Relaxed structures: Fm-3m Ar(110) on I-4 Cu2ZnSnS4(100)

3 cells of Ar(110) on 1 of Cu2ZnSnS4(100), with [001] along [010]; the film is strained by +4.2% and −1.9% in the plane and −1.2% along its normal. The learned potential PET-MAD placed the film on the substrate, for up to three pairs of terminations. DFT then relaxed up to 6 Å on each side of the interface, with the rest of the substrate held and the rest of the film rigid, and the same atoms of each slab alone.

The interface (Ar30Cu18S36Sn9Zn9), relaxed in r2SCAN+rVV10:
102
Lattice="5.3958 0 0 0 10.7689 0 0 0 57.6" pbc="T T F"
S 3.938 6.584 6.922
S 1.429 9.623 6.858
Sn 2.661 8.156 8.171
Zn 5.148 5.97 8.622
Cu 0.255 10.191 8.564
Cu 2.686 2.675 9.389
S 1.24 1.166 9.716
S 4.138 4.163 9.768
S 4.058 9.38 9.846
S 1.423 6.748 9.866
Cu 2.729 5.372 11.143
Cu 0.019 8.05 11.127
Zn 2.709 10.719 11.14
Sn 0.029 2.676 11.231
S 4.102 6.687 12.442
S 1.262 9.462 12.48
S 3.975 1.28 12.605
S 1.463 4.11 12.577
Cu 0 0 13.869
Cu 2.698 2.692 13.869
Zn 0 5.385 13.869
Sn 2.698 8.077 13.869
S 1.393 1.3 15.139
S 3.968 4.085 15.174
S 1.305 6.684 15.296
S 4.125 9.469 15.262
Zn 2.698 0 16.567
Sn 0 2.692 16.567
Cu 2.698 5.385 16.567
Cu 0 8.077 16.567
S 4.091 6.684 17.837
S 1.27 9.469 17.872
S 4.003 1.3 17.994
S 1.428 4.085 17.959
Cu 0 0 19.265
Cu 2.698 2.692 19.265
Zn 0 5.385 19.265
Sn 2.698 8.077 19.265
S 1.393 1.3 20.535
S 3.968 4.085 20.57
S 1.305 6.684 20.692
S 4.125 9.469 20.657
Zn 2.698 0 21.963
Sn 0 2.692 21.963
Cu 2.698 5.385 21.963
Cu 0 8.077 21.963
S 4.091 6.684 23.233
S 1.27 9.469 23.268
S 4.003 1.3 23.39
S 1.428 4.085 23.355
Cu 0 0 24.66
Cu 2.698 2.692 24.66
Zn 0 5.385 24.66
Sn 2.698 8.077 24.66
S 1.428 1.276 25.942
S 3.931 4.111 25.96
S 1.287 6.69 26.093
S 4.141 9.457 26.058
Sn 5.351 2.661 27.299
Cu 2.652 5.364 27.39
Cu 5.366 8.048 27.428
Zn 2.703 10.715 27.411
S 3.963 6.738 28.678
S 1.353 9.365 28.696
S 1.254 4.145 28.762
S 4.158 1.17 28.851
Cu 2.713 2.679 29.227
Zn 0.239 5.936 29.908
Cu 5.155 10.188 29.949
Sn 2.74 8.148 30.383
S 1.422 6.601 31.617
S 3.994 9.617 31.679
Ar 4.104 3.914 32.04
Ar 1.311 1.541 32.13
Ar 4.063 6.797 34.423
Ar 1.345 9.305 34.472
Ar 3.917 1.152 34.762
Ar 1.494 4.194 34.83
Ar 5.335 2.582 37.733
Ar 5.377 6.163 37.7
Ar 5.214 9.761 37.683
Ar 2.616 0.78 39.504
Ar 2.616 4.369 39.504
Ar 2.616 7.959 39.504
Ar 5.314 2.574 41.312
Ar 5.314 6.164 41.312
Ar 5.314 9.754 41.312
Ar 2.616 0.78 43.121
Ar 2.616 4.369 43.121
Ar 2.616 7.959 43.121
Ar 5.314 2.574 44.929
Ar 5.314 6.164 44.929
Ar 5.314 9.754 44.929
Ar 2.601 0.773 46.867
Ar 2.601 4.363 46.867
Ar 2.601 7.953 46.867
Ar 5.272 2.558 48.796
Ar 5.272 6.148 48.796
Ar 5.272 9.738 48.796
Ar 2.579 0.773 50.641
Ar 2.579 4.363 50.641
Ar 2.579 7.952 50.641

The strained slab of Fm-3m Ar(110) alone (Ar30), relaxed in r2SCAN+rVV10:
30
Lattice="5.3958 0 0 0 10.7689 0 0 0 30.24" pbc="T T F"
Ar 5.268 2.647 6.739
Ar 5.27 6.178 6.663
Ar 5.273 9.65 6.726
Ar 2.585 0.741 8.596
Ar 2.57 4.338 8.593
Ar 2.593 7.917 8.598
Ar 5.31 2.558 10.529
Ar 5.308 6.186 10.536
Ar 5.283 9.747 10.553
Ar 2.613 0.77 12.44
Ar 2.613 4.36 12.44
Ar 2.613 7.95 12.44
Ar 5.311 2.565 14.249
Ar 5.311 6.155 14.249
Ar 5.311 9.744 14.249
Ar 2.613 0.77 16.057
Ar 2.613 4.36 16.057
Ar 2.613 7.95 16.057
Ar 5.311 2.565 17.866
Ar 5.311 6.155 17.866
Ar 5.311 9.744 17.866
Ar 2.599 0.764 19.803
Ar 2.599 4.354 19.803
Ar 2.599 7.943 19.803
Ar 5.269 2.549 21.732
Ar 5.269 6.139 21.732
Ar 5.269 9.728 21.732
Ar 2.576 0.764 23.577
Ar 2.576 4.353 23.577
Ar 2.576 7.943 23.577

The interface (Ar30Cu18S36Sn9Zn9), relaxed in r2SCAN+rVV10:
102
Lattice="5.3958 0 0 0 10.7689 0 0 0 57.6" pbc="T T F"
S 1.843 4.797 7.101
S 3.369 6.274 7.205
Sn 2.123 8.341 8.316
Zn 5.387 5.524 8.491
Cu 2.264 3.329 8.691
Cu 0.347 10.395 9.081
S 1.499 1.409 9.624
S 4.068 4.079 9.777
S 4.008 9.297 9.789
S 1.252 6.74 9.999
Cu 2.706 5.37 11.094
Zn 2.773 10.751 11.087
Sn 0.036 2.68 11.179
Cu 5.345 8.118 11.242
S 4.066 6.667 12.446
S 1.294 9.521 12.456
S 4.011 1.289 12.572
S 1.458 4.083 12.555
Cu 0 0 13.852
Cu 2.698 2.692 13.852
Zn 0 5.385 13.852
Sn 2.698 8.077 13.852
S 1.393 1.3 15.122
S 3.968 4.085 15.157
S 4.125 9.469 15.244
S 1.305 6.684 15.279
Zn 2.698 0 16.549
Sn 0 2.692 16.549
Cu 2.698 5.385 16.549
Cu 0 8.077 16.549
S 4.091 6.684 17.82
S 1.428 4.085 17.942
S 1.27 9.469 17.855
S 4.003 1.3 17.977
Cu 0 0 19.247
Cu 2.698 2.692 19.247
Zn 0 5.385 19.247
Sn 2.698 8.077 19.247
S 1.393 1.3 20.518
S 3.968 4.085 20.552
S 4.125 9.469 20.64
S 1.305 6.684 20.675
Zn 2.698 0 21.945
Sn 0 2.692 21.945
Cu 2.698 5.385 21.945
Cu 0 8.077 21.945
S 4.091 6.684 23.216
S 1.428 4.085 23.338
S 1.27 9.469 23.25
S 4.003 1.3 23.373
Cu 0 0 24.643
Cu 2.698 2.692 24.643
Zn 0 5.385 24.643
Sn 2.698 8.077 24.643
S 1.378 1.294 25.923
S 3.937 4.092 25.952
S 4.104 9.513 26.045
S 1.318 6.683 26.06
Sn 5.358 2.685 27.322
Cu 0.036 8.139 27.304
Cu 2.693 5.419 27.399
Zn 2.604 10.738 27.389
S 4.17 6.73 28.537
S 1.349 4.083 28.709
S 1.419 9.283 28.724
S 3.874 1.405 28.862
Cu 5.148 10.487 29.345
Cu 3.112 3.286 29.835
Zn 0.035 5.5 30.035
Sn 3.298 8.334 30.235
S 1.998 6.242 31.316
S 3.542 4.754 31.392
Ar 0.928 1.538 31.92
Ar 0.602 8.912 33.383
Ar 0.819 4.39 34.078
Ar 3.541 2.219 34.437
Ar 3.534 6.195 35.508
Ar 3.39 9.735 35.621
Ar 0.745 1.059 36.929
Ar 0.785 8.135 37.372
Ar 0.873 4.572 37.536
Ar 3.548 2.786 39.202
Ar 3.548 6.375 39.202
Ar 3.548 9.965 39.202
Ar 0.85 0.991 41.011
Ar 0.85 4.581 41.011
Ar 0.85 8.17 41.011
Ar 3.548 2.786 42.82
Ar 3.548 6.375 42.82
Ar 3.548 9.965 42.82
Ar 0.85 0.991 44.628
Ar 0.85 4.581 44.628
Ar 0.85 8.17 44.628
Ar 3.533 2.779 46.565
Ar 3.533 6.369 46.565
Ar 3.533 9.959 46.565
Ar 0.808 0.975 48.495
Ar 0.808 4.565 48.495
Ar 0.808 8.154 48.495
Ar 3.511 2.779 50.339
Ar 3.511 6.369 50.339
Ar 3.511 9.959 50.339
